Relaxed surfaces of Ag8BeAl7O16 (R-3m)

Miller indices refer to the conventional cell with roughly a = 5.7 Å, c = 36.2 Å. A slab's termination, or an adsorbate's site, needn't be the most stable one. Unless it was free, the lattice is the bulk crystal's, which may come from another functional.

A (01-12) slab (16 Ag, 14 Al, 2 Be and 32 O atoms), relaxed in RPBE with the first 32 atoms held:
64
Lattice="5.8713 0 0 0 12.8018 0 0 0 22.8891" pbc="T T F"
O 1.469 4.869 9.665
O 4.403 4.869 9.665
O 1.461 11.25 9.663
O 4.41 11.25 9.663
Ag 1.469 0.471 10.214
Ag 4.402 0.471 10.214
Al 0 3.708 10.224
Al 2.936 3.708 10.224
Ag 1.469 6.945 10.235
Ag 4.402 6.945 10.235
Be 0 10.109 10.224
Al 2.936 10.109 10.224
O 1.469 2.548 10.784
O 4.403 2.548 10.784
O 1.461 8.968 10.786
O 4.41 8.968 10.786
O 0 4.183 12.112
O 2.936 4.196 12.115
O 0 10.58 12.103
O 2.936 10.599 12.116
Al 1.468 3.035 12.676
Al 4.403 3.035 12.676
Ag 0 6.242 12.678
Ag 2.936 6.273 12.685
Al 1.468 9.436 12.676
Al 4.403 9.436 12.676
Ag 0 12.599 12.667
Ag 2.936 12.63 12.674
O 0 1.874 13.237
O 2.936 1.887 13.24
O 0 8.273 13.235
O 2.936 8.292 13.249
O 0 5.499 7.182
O 2.936 5.506 7.191
O 2.936 11.878 7.174
O 0 12 7.248
Ag 0 7.611 7.47
Ag 0 1.229 7.64
Ag 2.936 1.169 7.578
Ag 2.936 7.602 7.605
Al 1.469 4.569 7.838
Al 4.403 4.569 7.838
O 0 9.684 7.844
Al 1.449 10.949 7.835
Al 4.423 10.949 7.835
O 0 3.275 8.225
O 2.936 3.256 8.207
O 2.936 9.646 8.206
O 1.353 9.971 14.621
O 4.519 9.971 14.621
O 1.465 3.486 14.691
O 4.406 3.486 14.691
Be 2.936 8.141 14.94
Al 0 8.66 15.022
Al 0 2.179 15.066
Al 2.936 2.183 15.07
Ag 1.46 5.573 15.274
Ag 4.411 5.573 15.274
Ag 1.434 11.948 15.261
Ag 4.437 11.948 15.261
O 1.508 7.663 15.57
O 4.363 7.663 15.57
O 1.471 1.239 15.711
O 4.401 1.239 15.711

A (01-12) slab (16 Ag, 14 Al, 2 Be and 32 O atoms), relaxed in RPBE with the first 32 atoms held:
64
Lattice="5.8713 0 0 0 12.8018 0 0 0 22.8891" pbc="T T F"
O 0 5.499 5.932
O 2.936 5.506 5.941
O 2.936 11.878 5.924
O 0 12 5.998
Ag 0 7.611 6.22
Ag 2.936 1.169 6.328
Ag 0 1.229 6.39
Ag 2.936 7.602 6.355
Al 1.469 4.569 6.588
Al 4.403 4.569 6.588
O 0 9.684 6.594
Al 1.449 10.949 6.585
Al 4.423 10.949 6.585
O 0 3.275 6.975
O 2.936 3.256 6.957
O 2.936 9.646 6.956
O 1.469 4.869 8.415
O 4.403 4.869 8.415
O 1.461 11.25 8.413
O 4.41 11.25 8.413
Ag 1.469 0.471 8.964
Ag 4.402 0.471 8.964
Al 0 3.708 8.974
Al 2.936 3.708 8.974
Ag 1.469 6.945 8.985
Ag 4.402 6.945 8.985
Be 0 10.109 8.974
Al 2.936 10.109 8.974
O 1.469 2.548 9.534
O 4.403 2.548 9.534
O 1.461 8.968 9.536
O 4.41 8.968 9.536
O 0 10.592 10.79
O 0 4.177 10.875
O 2.936 4.188 10.875
O 2.936 10.595 10.869
Al 1.468 3.048 11.429
Al 4.403 3.048 11.429
Ag 0 6.223 11.448
Ag 2.936 6.256 11.448
Al 1.457 9.483 11.423
Al 4.415 9.483 11.423
Ag 0 12.583 11.422
Ag 2.936 12.609 11.463
O 0 1.875 11.932
O 2.936 1.889 11.936
O 0 8.282 11.875
O 2.936 8.315 12.005
O 1.332 9.973 13.33
O 4.539 9.973 13.33
O 1.465 3.47 13.419
O 4.406 3.47 13.419
Be 2.936 8.11 13.653
Al 0 8.633 13.702
Al 0 2.159 13.775
Al 2.936 2.165 13.78
Ag 1.459 5.555 14.012
Ag 4.412 5.555 14.012
Ag 1.429 11.937 14.001
Ag 4.442 11.937 14.001
O 1.5 7.647 14.276
O 4.371 7.647 14.276
O 1.471 1.225 14.426
O 4.4 1.225 14.426

A (01-12) slab with O added as an adsorbate (32 Ag, 28 Al, 4 Be and 65 O atoms), relaxed in RPBE with the first 64 atoms held:
129
Lattice="11.7427 0 0 0 12.8018 0 0 0 22.8891" pbc="T T F"
O 0 5.499 5.932
O 2.936 5.506 5.941
O 5.871 5.499 5.932
O 8.807 5.506 5.941
O 2.936 11.878 5.924
O 8.807 11.878 5.924
O 0 12 5.998
O 5.871 12 5.998
Ag 0 7.611 6.22
Ag 5.871 7.611 6.22
Ag 2.936 1.169 6.328
Ag 8.807 1.169 6.328
Ag 0 1.229 6.39
Ag 5.871 1.229 6.39
Ag 2.936 7.602 6.355
Ag 8.807 7.602 6.355
Al 1.469 4.569 6.588
Al 4.403 4.569 6.588
Al 7.34 4.569 6.588
Al 10.274 4.569 6.588
O 0 9.684 6.594
O 5.871 9.684 6.594
Al 1.449 10.949 6.585
Al 4.423 10.949 6.585
Al 7.32 10.949 6.585
Al 10.294 10.949 6.585
O 0 3.275 6.975
O 2.936 3.256 6.957
O 5.871 3.275 6.975
O 8.807 3.256 6.957
O 2.936 9.646 6.956
O 8.807 9.646 6.956
O 1.469 4.869 8.415
O 4.403 4.869 8.415
O 7.34 4.869 8.415
O 10.274 4.869 8.415
O 1.461 11.25 8.413
O 4.41 11.25 8.413
O 7.332 11.25 8.413
O 10.282 11.25 8.413
Ag 1.469 0.471 8.964
Ag 4.402 0.471 8.964
Ag 7.34 0.471 8.964
Ag 10.274 0.471 8.964
Al 0 3.708 8.974
Al 2.936 3.708 8.974
Al 5.871 3.708 8.974
Al 8.807 3.708 8.974
Ag 1.469 6.945 8.985
Ag 4.402 6.945 8.985
Ag 7.34 6.945 8.985
Ag 10.274 6.945 8.985
Be 0 10.109 8.974
Al 2.936 10.109 8.974
Be 5.871 10.109 8.974
Al 8.807 10.109 8.974
O 1.469 2.548 9.534
O 4.403 2.548 9.534
O 7.34 2.548 9.534
O 10.274 2.548 9.534
O 1.461 8.968 9.536
O 4.41 8.968 9.536
O 7.332 8.968 9.536
O 10.282 8.968 9.536
O 0.01 10.608 10.8
O 0 4.18 10.874
O 2.931 4.208 10.872
O 5.874 4.203 10.866
O 8.81 4.196 10.87
O 2.962 10.586 10.898
O 5.831 10.584 10.857
O 8.809 10.612 10.858
Al 4.422 9.388 11.295
Al 1.471 3.058 11.425
Al 4.404 3.078 11.429
Al 7.338 3.069 11.426
Al 10.274 3.054 11.426
Ag 0.007 6.228 11.444
Ag 8.809 6.266 11.443
Al 1.44 9.509 11.385
Al 7.342 9.543 11.441
Al 10.287 9.505 11.425
Ag 0.007 12.601 11.44
Ag 2.952 6.281 11.517
Ag 5.87 6.257 11.504
Ag 2.953 12.616 11.505
Ag 5.852 12.597 11.489
Ag 8.805 12.629 11.471
O 0.007 1.887 11.938
O 8.798 1.908 11.949
O 0.02 8.296 11.874
O 2.945 1.907 11.954
O 5.866 1.903 11.96
O 8.798 8.333 12.019
O 5.819 8.347 12.052
O 3.008 8.376 12.092
O 10.437 9.978 13.312
O 7.206 10.111 13.29
O 1.467 3.494 13.425
O 4.401 3.548 13.381
O 7.335 3.525 13.401
O 10.281 3.467 13.418
O 1.458 9.905 13.359
Be 2.424 8.609 13.617
Be 8.906 8.086 13.652
Al 11.665 8.62 13.705
Al -0.001 2.159 13.78
Al 2.926 2.23 13.79
Al 8.818 2.193 13.791
Al 5.877 2.252 13.793
Al 6.191 8.714 13.836
Ag 10.303 5.521 14.013
Ag 1.454 5.568 14.014
Ag 7.371 5.573 14.028
Ag 10.313 11.944 14.013
Ag 7.321 12.051 14.049
Ag 4.397 5.628 14.067
Ag 1.491 11.939 14.051
O 4.689 9.91 14.188
O 1.386 7.642 14.321
O 10.267 7.6 14.291
O 1.479 1.247 14.431
O 10.273 1.235 14.437
O 7.532 7.659 14.366
O 7.338 1.326 14.484
O 4.402 1.384 14.518
Ag 4.425 12.065 14.521
O 4.786 7.74 14.81
O 3.809 8.85 14.782

A (01-12) slab (32 Ag, 28 Al, 4 Be and 64 O atoms), relaxed in RPBE with the first 64 atoms held:
128
Lattice="11.7427 0 0 0 12.8018 0 0 0 22.8891" pbc="T T F"
O 0 5.499 5.932
O 2.936 5.506 5.941
O 5.871 5.499 5.932
O 8.807 5.506 5.941
O 2.936 11.878 5.924
O 8.807 11.878 5.924
O 0 12 5.998
O 5.871 12 5.998
Ag 0 7.611 6.22
Ag 5.871 7.611 6.22
Ag 2.936 1.169 6.328
Ag 8.807 1.169 6.328
Ag 0 1.229 6.39
Ag 5.871 1.229 6.39
Ag 2.936 7.602 6.355
Ag 8.807 7.602 6.355
Al 1.469 4.569 6.588
Al 4.403 4.569 6.588
Al 7.34 4.569 6.588
Al 10.274 4.569 6.588
O 0 9.684 6.594
O 5.871 9.684 6.594
Al 1.449 10.949 6.585
Al 4.423 10.949 6.585
Al 7.32 10.949 6.585
Al 10.294 10.949 6.585
O 0 3.275 6.975
O 2.936 3.256 6.957
O 5.871 3.275 6.975
O 8.807 3.256 6.957
O 2.936 9.646 6.956
O 8.807 9.646 6.956
O 1.469 4.869 8.415
O 4.403 4.869 8.415
O 7.34 4.869 8.415
O 10.274 4.869 8.415
O 1.461 11.25 8.413
O 4.41 11.25 8.413
O 7.332 11.25 8.413
O 10.282 11.25 8.413
Ag 1.469 0.471 8.964
Ag 4.402 0.471 8.964
Ag 7.34 0.471 8.964
Ag 10.274 0.471 8.964
Al 0 3.708 8.974
Al 2.936 3.708 8.974
Al 5.871 3.708 8.974
Al 8.807 3.708 8.974
Ag 1.469 6.945 8.985
Ag 4.402 6.945 8.985
Ag 7.34 6.945 8.985
Ag 10.274 6.945 8.985
Be 0 10.109 8.974
Al 2.936 10.109 8.974
Be 5.871 10.109 8.974
Al 8.807 10.109 8.974
O 1.469 2.548 9.534
O 4.403 2.548 9.534
O 7.34 2.548 9.534
O 10.274 2.548 9.534
O 1.461 8.968 9.536
O 4.41 8.968 9.536
O 7.332 8.968 9.536
O 10.282 8.968 9.536
O 11.74 10.603 10.788
O 0.002 4.183 10.875
O 2.945 4.187 10.885
O 5.871 4.166 10.881
O 8.808 4.189 10.876
O 2.947 10.595 10.866
O 5.842 10.565 10.855
O 8.795 10.596 10.883
Al 4.405 3.03 11.425
Al 7.344 3.044 11.432
Al 10.279 3.049 11.428
Al 1.472 3.06 11.44
Ag 8.815 6.26 11.446
Al 4.399 9.408 11.416
Al 1.445 9.481 11.357
Al 10.29 9.494 11.433
Ag 0.001 12.594 11.43
Ag 5.862 12.564 11.448
Ag 0.019 6.228 11.453
Ag 2.951 6.242 11.502
Ag 5.871 6.203 11.464
Al 7.32 9.476 11.452
Ag 2.941 12.603 11.458
Ag 8.803 12.608 11.475
O 0.006 1.884 11.937
O 2.931 1.881 11.927
O 5.881 1.861 11.922
O 8.813 1.889 11.938
O 0.012 8.294 11.869
O 2.907 8.307 11.92
O 5.867 8.256 11.913
O 8.833 8.329 12.006
O 1.479 9.942 13.29
O 10.461 9.973 13.339
O 4.411 3.415 13.437
O 1.48 3.492 13.425
O 7.343 3.463 13.421
O 10.283 3.472 13.417
O 7.098 9.975 13.352
Be 2.697 8.772 13.526
O 4.291 9.676 13.516
Be 8.921 8.087 13.637
Al 0.03 8.635 13.699
Al 2.943 2.135 13.774
Al 5.864 2.106 13.768
Al 0.006 2.174 13.78
Al 8.808 2.161 13.784
Al 5.931 8.539 13.767
Ag 10.347 5.535 14
Ag 1.562 5.646 14.027
Ag 7.411 5.558 14.021
Ag 4.365 11.769 14.045
Ag 1.473 11.938 14.002
Ag 7.267 11.927 14.03
Ag 10.316 11.94 14.018
Ag 4.565 5.457 14.075
O 7.52 7.647 14.268
O 10.325 7.61 14.27
O 1.562 7.759 14.292
O 4.399 1.126 14.363
O 1.468 1.228 14.428
O 7.345 1.215 14.43
O 10.277 1.234 14.43
O 4.781 7.392 14.564

A (01-12) slab with O2H added as an adsorbate (32 Ag, 28 Al, 4 Be, 1 H and 66 O atoms), relaxed in RPBE with the first 64 atoms held:
131
Lattice="11.7427 0 0 0 12.8018 0 0 0 22.8891" pbc="T T F"
O 0 5.499 5.932
O 2.936 5.506 5.941
O 5.871 5.499 5.932
O 8.807 5.506 5.941
O 2.936 11.878 5.924
O 8.807 11.878 5.924
O 0 12 5.998
O 5.871 12 5.998
Ag 0 7.611 6.22
Ag 5.871 7.611 6.22
Ag 2.936 1.169 6.328
Ag 8.807 1.169 6.328
Ag 0 1.229 6.39
Ag 5.871 1.229 6.39
Ag 2.936 7.602 6.355
Ag 8.807 7.602 6.355
Al 1.469 4.569 6.588
Al 4.403 4.569 6.588
Al 7.34 4.569 6.588
Al 10.274 4.569 6.588
O 0 9.684 6.594
O 5.871 9.684 6.594
Al 1.449 10.949 6.585
Al 4.423 10.949 6.585
Al 7.32 10.949 6.585
Al 10.294 10.949 6.585
O 0 3.275 6.975
O 2.936 3.256 6.957
O 5.871 3.275 6.975
O 8.807 3.256 6.957
O 2.936 9.646 6.956
O 8.807 9.646 6.956
O 1.469 4.869 8.415
O 4.403 4.869 8.415
O 7.34 4.869 8.415
O 10.274 4.869 8.415
O 1.461 11.25 8.413
O 4.41 11.25 8.413
O 7.332 11.25 8.413
O 10.282 11.25 8.413
Ag 1.469 0.471 8.964
Ag 4.402 0.471 8.964
Ag 7.34 0.471 8.964
Ag 10.274 0.471 8.964
Al 0 3.708 8.974
Al 2.936 3.708 8.974
Al 5.871 3.708 8.974
Al 8.807 3.708 8.974
Ag 1.469 6.945 8.985
Ag 4.402 6.945 8.985
Ag 7.34 6.945 8.985
Ag 10.274 6.945 8.985
Be 0 10.109 8.974
Al 2.936 10.109 8.974
Be 5.871 10.109 8.974
Al 8.807 10.109 8.974
O 1.469 2.548 9.534
O 4.403 2.548 9.534
O 7.34 2.548 9.534
O 10.274 2.548 9.534
O 1.461 8.968 9.536
O 4.41 8.968 9.536
O 7.332 8.968 9.536
O 10.282 8.968 9.536
O 0.045 10.585 10.848
O 5.859 10.606 10.804
O 8.803 10.621 10.835
O 2.939 4.209 10.874
O 5.864 4.171 10.877
O 8.796 4.199 10.867
O 11.735 4.22 10.864
O 2.917 10.573 10.912
Al 1.464 9.379 11.303
Al 4.389 3.043 11.418
Al 7.331 3.049 11.423
Al 1.457 3.079 11.416
Al 10.271 3.083 11.424
Ag 5.867 6.22 11.438
Ag 8.813 6.261 11.434
Al 4.44 9.49 11.41
Al 7.344 9.502 11.397
Ag 5.853 12.591 11.435
Ag 8.794 12.638 11.449
Al 10.273 9.557 11.452
Ag 0.009 12.595 11.487
Ag 2.91 12.599 11.502
Ag 0.007 6.316 11.552
Ag 2.914 6.295 11.556
O 5.89 8.293 11.835
O 2.911 1.885 11.936
O 5.857 1.873 11.928
O 8.804 1.915 11.945
O 11.727 1.902 11.951
O 8.839 8.318 11.976
O 0.108 8.441 12.19
O 2.876 8.397 12.167
O 1.47 3.517 13.34
O 7.238 9.957 13.289
O 10.266 10.133 13.252
O 4.387 3.438 13.422
O 7.312 3.459 13.422
O 10.267 3.544 13.4
O 4.498 9.866 13.388
Be 8.743 8.152 13.626
Be 3.536 8.575 13.739
Al 6.018 8.594 13.667
Al 5.845 2.125 13.772
Al 2.926 2.187 13.776
Al 8.768 2.2 13.785
Al 11.708 2.26 13.781
Ag 4.439 5.485 13.981
Ag 7.329 5.525 14.002
Ag 10.217 5.615 14.039
Al 11.384 8.867 13.976
Ag 7.273 11.927 13.99
Ag 10.183 12.071 13.999
Ag 1.375 5.49 14.069
Ag 4.344 11.891 14.073
O 4.632 7.517 14.198
O 7.41 7.597 14.265
O 4.364 1.198 14.413
O 7.317 1.216 14.422
O 10.078 7.713 14.375
O 10.243 1.338 14.474
O 1.435 1.411 14.53
Ag 1.173 12.153 14.723
O 0.97 7.408 14.856
O 0.605 10.11 14.911
O 2.76 8.859 15.23
H 1.484 9.74 15.207
O 2.048 7.781 15.754

A (01-12) slab with O2H added as an adsorbate (32 Ag, 28 Al, 4 Be, 1 H and 66 O atoms), relaxed in RPBE with the first 64 atoms held:
131
Lattice="11.7427 0 0 0 12.8018 0 0 0 22.8891" pbc="T T F"
O 0 5.499 5.932
O 2.936 5.506 5.941
O 5.871 5.499 5.932
O 8.807 5.506 5.941
O 2.936 11.878 5.924
O 8.807 11.878 5.924
O 0 12 5.998
O 5.871 12 5.998
Ag 0 7.611 6.22
Ag 5.871 7.611 6.22
Ag 2.936 1.169 6.328
Ag 8.807 1.169 6.328
Ag 0 1.229 6.39
Ag 5.871 1.229 6.39
Ag 2.936 7.602 6.355
Ag 8.807 7.602 6.355
Al 1.469 4.569 6.588
Al 4.403 4.569 6.588
Al 7.34 4.569 6.588
Al 10.274 4.569 6.588
O 0 9.684 6.594
O 5.871 9.684 6.594
Al 1.449 10.949 6.585
Al 4.423 10.949 6.585
Al 7.32 10.949 6.585
Al 10.294 10.949 6.585
O 0 3.275 6.975
O 2.936 3.256 6.957
O 5.871 3.275 6.975
O 8.807 3.256 6.957
O 2.936 9.646 6.956
O 8.807 9.646 6.956
O 1.469 4.869 8.415
O 4.403 4.869 8.415
O 7.34 4.869 8.415
O 10.274 4.869 8.415
O 1.461 11.25 8.413
O 4.41 11.25 8.413
O 7.332 11.25 8.413
O 10.282 11.25 8.413
Ag 1.469 0.471 8.964
Ag 4.402 0.471 8.964
Ag 7.34 0.471 8.964
Ag 10.274 0.471 8.964
Al 0 3.708 8.974
Al 2.936 3.708 8.974
Al 5.871 3.708 8.974
Al 8.807 3.708 8.974
Ag 1.469 6.945 8.985
Ag 4.402 6.945 8.985
Ag 7.34 6.945 8.985
Ag 10.274 6.945 8.985
Be 0 10.109 8.974
Al 2.936 10.109 8.974
Be 5.871 10.109 8.974
Al 8.807 10.109 8.974
O 1.469 2.548 9.534
O 4.403 2.548 9.534
O 7.34 2.548 9.534
O 10.274 2.548 9.534
O 1.461 8.968 9.536
O 4.41 8.968 9.536
O 7.332 8.968 9.536
O 10.282 8.968 9.536
O 5.866 10.61 10.777
O 11.712 10.559 10.845
O 2.938 4.193 10.871
O 5.874 4.187 10.872
O 8.817 4.191 10.884
O 11.74 4.174 10.881
O 2.928 10.605 10.87
O 8.819 10.596 10.864
Al 7.308 9.495 11.347
Al 10.278 3.029 11.416
Al 1.474 3.052 11.43
Al 4.407 3.056 11.426
Al 7.342 3.066 11.438
Ag 2.945 6.269 11.443
Al 10.271 9.415 11.422
Al 1.457 9.494 11.449
Al 4.416 9.502 11.43
Ag 5.871 12.601 11.428
Ag 11.737 12.561 11.445
Ag -0.001 6.213 11.49
Ag 5.883 6.235 11.451
Ag 8.817 6.247 11.501
Ag 2.935 12.616 11.471
Ag 8.811 12.606 11.452
O 0.01 1.86 11.921
O 2.943 1.895 11.941
O 5.878 1.891 11.941
O 8.801 1.884 11.926
O 5.884 8.303 11.872
O 8.784 8.313 11.935
O 2.956 8.342 12.011
O 11.719 8.262 11.988
O 4.595 9.997 13.332
O 7.342 9.973 13.268
O 1.267 10.053 13.314
O 10.281 3.406 13.424
O 1.468 3.474 13.401
O 4.413 3.486 13.414
O 7.354 3.506 13.421
Be 8.529 8.824 13.507
O 10.17 9.697 13.525
Be 3.031 8.087 13.644
Al 5.893 8.651 13.699
Al -0.001 2.116 13.764
Al 8.808 2.139 13.77
Al 2.941 2.185 13.784
Al 5.875 2.193 13.781
Al 0.131 8.694 13.815
Ag 1.544 5.562 13.993
Ag 4.477 5.552 14.002
Ag 7.415 5.669 14.022
Ag 10.239 11.805 14.046
Ag 1.424 11.986 14.033
Ag 4.45 11.962 14.012
Ag 7.34 11.963 14
Ag 10.387 5.384 14.159
O 4.446 7.633 14.272
O 1.63 7.658 14.269
O 7.441 7.797 14.306
O 10.271 1.144 14.373
O 7.336 1.249 14.441
O 4.405 1.253 14.437
O 1.479 1.257 14.46
O 10.626 7.413 14.744
O 11.526 8.981 16.15
O 10.974 7.626 16.153
H 10.704 9.515 16.227

A (01-12) slab with O2H added as an adsorbate (32 Ag, 28 Al, 4 Be, 1 H and 66 O atoms), relaxed in RPBE with the first 64 atoms held:
131
Lattice="11.7427 0 0 0 12.8018 0 0 0 22.8891" pbc="T T F"
O 0 5.499 5.932
O 2.936 5.506 5.941
O 5.871 5.499 5.932
O 8.807 5.506 5.941
O 2.936 11.878 5.924
O 8.807 11.878 5.924
O 0 12 5.998
O 5.871 12 5.998
Ag 0 7.611 6.22
Ag 5.871 7.611 6.22
Ag 2.936 1.169 6.328
Ag 8.807 1.169 6.328
Ag 0 1.229 6.39
Ag 5.871 1.229 6.39
Ag 2.936 7.602 6.355
Ag 8.807 7.602 6.355
Al 1.469 4.569 6.588
Al 4.403 4.569 6.588
Al 7.34 4.569 6.588
Al 10.274 4.569 6.588
O 0 9.684 6.594
O 5.871 9.684 6.594
Al 1.449 10.949 6.585
Al 4.423 10.949 6.585
Al 7.32 10.949 6.585
Al 10.294 10.949 6.585
O 0 3.275 6.975
O 2.936 3.256 6.957
O 5.871 3.275 6.975
O 8.807 3.256 6.957
O 2.936 9.646 6.956
O 8.807 9.646 6.956
O 1.469 4.869 8.415
O 4.403 4.869 8.415
O 7.34 4.869 8.415
O 10.274 4.869 8.415
O 1.461 11.25 8.413
O 4.41 11.25 8.413
O 7.332 11.25 8.413
O 10.282 11.25 8.413
Ag 1.469 0.471 8.964
Ag 4.402 0.471 8.964
Ag 7.34 0.471 8.964
Ag 10.274 0.471 8.964
Al 0 3.708 8.974
Al 2.936 3.708 8.974
Al 5.871 3.708 8.974
Al 8.807 3.708 8.974
Ag 1.469 6.945 8.985
Ag 4.402 6.945 8.985
Ag 7.34 6.945 8.985
Ag 10.274 6.945 8.985
Be 0 10.109 8.974
Al 2.936 10.109 8.974
Be 5.871 10.109 8.974
Al 8.807 10.109 8.974
O 1.469 2.548 9.534
O 4.403 2.548 9.534
O 7.34 2.548 9.534
O 10.274 2.548 9.534
O 1.461 8.968 9.536
O 4.41 8.968 9.536
O 7.332 8.968 9.536
O 10.282 8.968 9.536
O 0 10.569 10.808
O 2.95 10.623 10.82
O 5.877 10.602 10.81
O 2.936 4.211 10.868
O 5.87 4.183 10.874
O 8.8 4.19 10.873
O 11.732 4.19 10.864
O 8.816 10.592 10.891
Al 7.332 3.048 11.423
Al 10.27 3.049 11.42
Al 1.465 3.073 11.422
Al 4.394 3.068 11.429
Ag 5.849 6.228 11.449
Ag 8.792 6.266 11.433
Al 1.469 9.471 11.365
Al 4.419 9.497 11.369
Al 7.324 9.486 11.433
Ag -0.001 12.58 11.444
Ag 5.87 12.596 11.44
Ag 0.009 6.231 11.498
Ag 2.912 6.28 11.515
Al 10.295 9.501 11.483
Ag 2.94 12.632 11.453
Ag 8.806 12.607 11.476
O 0.002 1.885 11.947
O 5.854 1.89 11.936
O 8.8 1.89 11.932
O 5.845 8.292 11.876
O 2.927 1.912 11.955
O 8.794 8.325 12.022
O 2.926 8.364 11.985
O 0.051 8.286 12.054
O 1.585 10.332 13.135
O 1.462 3.539 13.344
O 4.418 9.927 13.339
O 4.393 3.518 13.43
O 7.325 3.454 13.423
O 10.258 3.482 13.395
O 7.197 9.926 13.359
O 10.515 10.012 13.388
Be 3.264 8.713 13.602
Be 8.616 8.136 13.661
Al 5.841 8.623 13.71
Al 5.868 2.161 13.778
Al 8.791 2.154 13.777
Al 11.724 2.228 13.782
Al 2.946 2.252 13.793
Al 11.537 8.553 13.886
Ag 7.226 5.514 14.01
Ag 10.119 5.541 13.963
Ag 4.305 5.624 14.027
Ag 7.308 11.909 14.018
Ag 4.399 11.953 14.027
O 1.634 9.236 14.146
Ag 10.332 11.976 14.06
Ag 1.484 12.197 14.087
Ag 1.283 5.477 14.203
O 7.247 7.584 14.288
O 9.988 7.649 14.348
O 4.322 7.708 14.324
O 7.333 1.207 14.415
O 4.39 1.259 14.426
O 10.27 1.266 14.442
O 1.464 1.434 14.562
O 0.724 7.31 15.172
H 10.74 7.197 15.956
O 11.632 6.969 16.339
